Relaxed structures: F-43m InP(100) on P63/mmc MoTe2(0001)

6 cells of InP(100) on 10 of MoTe2(0001), with [010] along [1-100]; the film is strained by +4.3% and +0.4% in the plane and −2.8% along its normal. The learned potential PET-MAD placed the film on the substrate, for up to three pairs of terminations. DFT then relaxed up to 6 Å on each side of the interface, with the rest of the substrate held and the rest of the film rigid, and the same atoms of each slab alone.

The strained slab of F-43m InP(100) alone (48 In and 48 P atoms), relaxed in r2SCAN+rVV10:
96
Lattice="0 6.1415 0 -17.7291 0 0 0 0 33.6" pbc="T T F"
In -14.494 2.039 6.455
In -8.585 2.037 6.457
In -2.673 2.04 6.457
P -12.828 0.336 6.669
P -6.918 0.335 6.672
P -1.006 0.339 6.671
P -16.16 3.741 6.669
P -10.252 3.738 6.671
P -4.34 3.742 6.672
In -17.448 2.04 8.215
In -11.54 2.037 8.215
In -5.629 2.039 8.214
In -14.494 5.109 8.177
In -8.585 5.108 8.178
In -2.673 5.111 8.178
P -15.965 0.498 9.647
P -10.055 0.498 9.647
P -4.146 0.499 9.647
P -13.023 3.578 9.647
P -7.113 3.578 9.647
P -1.204 3.579 9.647
In -14.494 2.038 11.076
In -8.584 2.038 11.076
In -2.675 2.038 11.076
In -17.449 5.109 11.076
In -11.539 5.109 11.076
In -5.63 5.109 11.076
P -13.017 0.503 12.507
P -7.107 0.503 12.507
P -1.197 0.503 12.507
P -15.971 3.574 12.507
P -10.062 3.574 12.507
P -4.152 3.574 12.507
In -17.449 2.038 13.938
In -11.539 2.038 13.938
In -5.63 2.038 13.938
In -14.494 5.109 13.938
In -8.584 5.109 13.938
In -2.675 5.109 13.938
P -15.971 0.503 15.368
P -10.062 0.503 15.368
P -4.152 0.503 15.368
P -13.017 3.574 15.368
P -7.107 3.574 15.368
P -1.197 3.574 15.368
In -14.494 2.038 16.799
In -8.584 2.038 16.799
In -2.675 2.038 16.799
In -17.449 5.109 16.799
In -11.539 5.109 16.799
In -5.63 5.109 16.799
P -13.017 0.503 18.23
P -7.107 0.503 18.23
P -1.197 0.503 18.23
P -15.971 3.574 18.23
P -10.062 3.574 18.23
P -4.152 3.574 18.23
In -17.449 2.038 19.66
In -11.539 2.038 19.66
In -5.63 2.038 19.66
In -14.494 5.109 19.66
In -8.584 5.109 19.66
In -2.675 5.109 19.66
P -15.971 0.503 21.091
P -10.062 0.503 21.091
P -4.152 0.503 21.091
P -13.017 3.574 21.091
P -7.107 3.574 21.091
P -1.197 3.574 21.091
In -14.494 2.038 22.521
In -8.584 2.038 22.521
In -2.675 2.038 22.521
In -17.449 5.109 22.521
In -11.539 5.109 22.521
In -5.63 5.109 22.521
P -13.004 0.507 23.946
P -7.094 0.507 23.946
P -1.184 0.507 23.946
P -15.978 3.574 23.946
P -10.069 3.574 23.946
P -4.159 3.574 23.946
In -17.449 2.045 25.412
In -11.539 2.045 25.412
In -5.629 2.045 25.412
In -14.495 5.116 25.372
In -8.585 5.116 25.372
In -2.675 5.116 25.372
P -15.768 0.687 26.907
P -9.858 0.687 26.907
P -3.949 0.687 26.907
P -13.204 3.419 26.906
P -7.294 3.419 26.906
P -1.385 3.419 26.906
In -17.437 5.122 27.079
In -11.527 5.122 27.079
In -5.617 5.122 27.079

The interface (48 In, 40 Mo, 48 P and 80 Te atoms), relaxed in r2SCAN+rVV10:
216
Lattice="0 6.1415 0 -17.7291 0 0 0 0 64" pbc="T T F"
Te -15.961 1.024 7.114
Te -12.415 1.024 7.114
Te -8.87 1.024 7.114
Te -5.324 1.024 7.114
Te -1.778 1.024 7.114
Te -14.188 4.094 7.114
Te -10.642 4.094 7.114
Te -7.097 4.094 7.114
Te -3.551 4.094 7.114
Te -0.005 4.094 7.114
Mo -14.19 2.048 8.904
Mo -10.644 2.048 8.904
Mo -7.099 2.048 8.904
Mo -3.553 2.048 8.904
Mo -0.007 2.048 8.904
Mo -15.963 5.119 8.904
Mo -12.417 5.119 8.904
Mo -8.871 5.119 8.904
Mo -5.326 5.119 8.904
Mo -1.78 5.119 8.904
Te -15.962 1.024 10.698
Te -12.416 1.024 10.698
Te -8.87 1.024 10.698
Te -5.325 1.024 10.698
Te -1.779 1.024 10.698
Te -14.189 4.094 10.698
Te -10.643 4.094 10.698
Te -7.098 4.094 10.698
Te -3.552 4.094 10.698
Te -0.006 4.094 10.698
Te -14.183 2.047 14.175
Te -10.637 2.047 14.175
Te -7.092 2.047 14.175
Te -3.546 2.047 14.175
Te 0 2.047 14.175
Te -15.956 5.118 14.175
Te -12.41 5.118 14.175
Te -8.865 5.118 14.175
Te -5.319 5.118 14.175
Te -1.773 5.118 14.175
Mo -15.956 1.024 15.971
Mo -12.41 1.024 15.971
Mo -8.865 1.024 15.971
Mo -5.319 1.024 15.971
Mo -1.773 1.024 15.971
Mo -14.183 4.094 15.971
Mo -10.637 4.094 15.971
Mo -7.092 4.094 15.971
Mo -3.546 4.094 15.971
Mo 0 4.094 15.971
Te -14.183 2.047 17.766
Te -10.637 2.047 17.766
Te -7.092 2.047 17.766
Te -3.546 2.047 17.766
Te 0 2.047 17.766
Te -15.956 5.118 17.766
Te -12.41 5.118 17.766
Te -8.865 5.118 17.766
Te -5.319 5.118 17.766
Te -1.773 5.118 17.766
Te -15.956 1.024 21.295
Te -12.41 1.024 21.295
Te -8.865 1.024 21.295
Te -5.319 1.024 21.295
Te -1.773 1.024 21.295
Te -14.183 4.094 21.295
Te -10.637 4.094 21.295
Te -7.092 4.094 21.295
Te -3.546 4.094 21.295
Te 0 4.094 21.295
Mo -14.183 2.047 23.091
Mo -10.637 2.047 23.091
Mo -7.092 2.047 23.091
Mo -3.546 2.047 23.091
Mo 0 2.047 23.091
Mo -15.956 5.118 23.091
Mo -12.41 5.118 23.091
Mo -8.865 5.118 23.091
Mo -5.319 5.118 23.091
Mo -1.773 5.118 23.091
Te -15.956 1.024 24.886
Te -12.41 1.024 24.886
Te -8.865 1.024 24.886
Te -5.319 1.024 24.886
Te -1.773 1.024 24.886
Te -14.183 4.094 24.886
Te -10.637 4.094 24.886
Te -7.092 4.094 24.886
Te -3.546 4.094 24.886
Te 0 4.094 24.886
Te -10.686 2.051 28.299
Te -7.058 2.052 28.274
Te -5.253 5.131 28.313
Te -17.716 2.046 28.4
Te -3.501 2.059 28.375
Te -15.962 5.123 28.414
Te -12.448 5.142 28.363
Te -8.874 5.128 28.39
Te -1.732 5.124 28.417
Te -14.203 2.068 28.502
Mo -5.319 1.029 30.115
Mo -8.87 1.159 30.093
Mo -10.724 4.038 30.133
Mo -6.996 4.064 30.087
Mo -16.031 0.987 30.24
Mo -12.329 1.001 30.207
Mo -1.76 1.044 30.203
Mo -17.698 4.064 30.212
Mo -3.536 4.104 30.172
Mo -14.174 4.198 30.238
Te -8.847 5.142 31.706
Te -14.184 2.072 31.915
Te -7.071 2.065 31.896
Te -5.314 5.149 31.931
Te -3.563 2.041 31.98
Te -10.586 2.067 31.992
Te -12.356 5.118 32.025
Te -1.782 5.125 31.988
Te -0.034 2.048 32.06
Te -15.992 5.103 32.056
P -8.73 5.098 34.205
P -3.847 3.823 34.82
In -2.847 0.224 34.877
In -13.48 2.164 34.932
P -13.992 5.764 34.882
In -6.38 3.662 35.029
In -11.02 3.824 35.123
In -7.801 1.204 35.396
In -16.308 4.838 35.596
P -3.413 2.426 36.43
P -15.501 2.635 36.518
P -12.543 5.43 36.509
P -0.755 5.732 36.46
P -9.611 2.442 36.71
P -6.651 5.562 36.781
In -11.169 0.96 38.016
In -17.015 1.077 37.989
In -5.105 1.095 37.988
In -2.134 4.108 37.964
In -14.05 4.043 38.091
In -8.189 4.061 38.105
P -12.565 2.554 39.462
P -6.656 2.554 39.462
P -0.746 2.554 39.462
P -15.52 5.625 39.462
P -9.611 5.625 39.462
P -3.701 5.625 39.462
In -14.043 1.018 40.893
In -8.133 1.018 40.893
In -2.223 1.018 40.893
In -16.998 4.089 40.893
In -11.088 4.089 40.893
In -5.178 4.089 40.893
P -15.52 2.554 42.324
P -9.611 2.554 42.324
P -3.701 2.554 42.324
P -12.565 5.625 42.324
P -6.656 5.625 42.324
P -0.746 5.625 42.324
In -16.998 1.018 43.754
In -11.088 1.018 43.754
In -5.178 1.018 43.754
In -14.043 4.089 43.754
In -8.133 4.089 43.754
In -2.223 4.089 43.754
P -12.565 2.554 45.185
P -6.656 2.554 45.185
P -0.746 2.554 45.185
P -15.52 5.625 45.185
P -9.611 5.625 45.185
P -3.701 5.625 45.185
In -14.043 1.018 46.615
In -8.133 1.018 46.615
In -2.223 1.018 46.615
In -16.998 4.089 46.615
In -11.088 4.089 46.615
In -5.178 4.089 46.615
P -15.52 2.554 48.046
P -9.611 2.554 48.046
P -3.701 2.554 48.046
P -12.565 5.625 48.046
P -6.656 5.625 48.046
P -0.746 5.625 48.046
In -16.998 1.018 49.477
In -11.088 1.018 49.477
In -5.178 1.018 49.477
In -14.043 4.089 49.477
In -8.133 4.089 49.477
In -2.223 4.089 49.477
P -12.565 2.554 50.907
P -6.656 2.554 50.907
P -0.746 2.554 50.907
P -15.52 5.625 50.907
P -9.611 5.625 50.907
P -3.701 5.625 50.907
In -14.06 0.998 52.336
In -8.151 0.998 52.336
In -2.241 0.998 52.336
In -16.986 4.116 52.331
In -11.076 4.116 52.331
In -5.167 4.116 52.331
P -15.519 2.565 53.772
P -9.61 2.565 53.772
P -3.7 2.565 53.772
P -12.556 5.633 53.809
P -6.646 5.633 53.809
P -0.737 5.633 53.809
In -17.345 1.395 55.138
In -11.435 1.395 55.138
In -5.526 1.395 55.138
In -13.678 3.737 55.135
In -7.768 3.737 55.135
In -1.858 3.737 55.135
P -12.615 2.512 56.946
P -6.705 2.512 56.946
P -0.796 2.512 56.946

The strained slab of F-43m InP(100) alone (48 In and 48 P atoms), relaxed in r2SCAN+rVV10:
96
Lattice="0 6.1415 0 -17.7291 0 0 0 0 38.4" pbc="T T F"
P -8.812 5.227 7.578
P -4.063 3.824 8.508
In -6.793 3.728 8.563
P -13.916 5.751 8.604
In -13.162 2.174 8.775
In -7.968 1.06 9.033
In -10.599 4.187 9.053
In -3.051 0.016 9.343
In -16.113 4.825 9.6
P -3.613 2.52 10.22
P -12.513 5.461 10.297
P -15.342 2.564 10.383
P -0.655 5.682 10.361
P -6.625 5.606 10.51
P -9.538 2.46 10.569
In -2.097 4.056 11.835
In -11.121 0.999 11.857
In -5.201 1.049 11.864
In -16.928 1.121 11.859
In -13.966 4.065 11.949
In -8.096 4.108 11.922
P -12.519 2.567 13.326
P -6.609 2.567 13.326
P -0.699 2.567 13.326
P -15.474 5.638 13.326
P -9.564 5.638 13.326
P -3.654 5.638 13.326
In -13.996 1.032 14.757
In -8.086 1.032 14.757
In -2.177 1.032 14.757
In -16.951 4.103 14.757
In -11.041 4.103 14.757
In -5.132 4.103 14.757
P -15.474 2.567 16.187
P -9.564 2.567 16.187
P -3.654 2.567 16.187
P -12.519 5.638 16.187
P -6.609 5.638 16.187
P -0.699 5.638 16.187
In -16.951 1.032 17.618
In -11.041 1.032 17.618
In -5.132 1.032 17.618
In -13.996 4.103 17.618
In -8.086 4.103 17.618
In -2.177 4.103 17.618
P -12.519 2.567 19.048
P -6.609 2.567 19.048
P -0.699 2.567 19.048
P -15.474 5.638 19.048
P -9.564 5.638 19.048
P -3.654 5.638 19.048
In -13.996 1.032 20.479
In -8.086 1.032 20.479
In -2.177 1.032 20.479
In -16.951 4.103 20.479
In -11.041 4.103 20.479
In -5.132 4.103 20.479
P -15.474 2.567 21.91
P -9.564 2.567 21.91
P -3.654 2.567 21.91
P -12.519 5.638 21.91
P -6.609 5.638 21.91
P -0.699 5.638 21.91
In -16.951 1.032 23.34
In -11.041 1.032 23.34
In -5.132 1.032 23.34
In -13.996 4.103 23.34
In -8.086 4.103 23.34
In -2.177 4.103 23.34
P -12.519 2.567 24.771
P -6.609 2.567 24.771
P -0.699 2.567 24.771
P -15.474 5.638 24.771
P -9.564 5.638 24.771
P -3.654 5.638 24.771
In -14.014 1.012 26.2
In -8.104 1.012 26.2
In -2.194 1.012 26.2
In -16.939 4.13 26.194
In -11.03 4.13 26.194
In -5.12 4.13 26.194
P -15.473 2.578 27.636
P -9.563 2.578 27.636
P -3.653 2.578 27.636
P -12.509 5.647 27.673
P -6.6 5.647 27.673
P -0.69 5.647 27.673
In -17.299 1.408 29.001
In -11.389 1.408 29.001
In -5.479 1.408 29.001
In -13.631 3.751 28.999
In -7.721 3.751 28.999
In -1.812 3.751 28.999
P -12.568 2.526 30.81
P -6.659 2.526 30.81
P -0.749 2.526 30.81
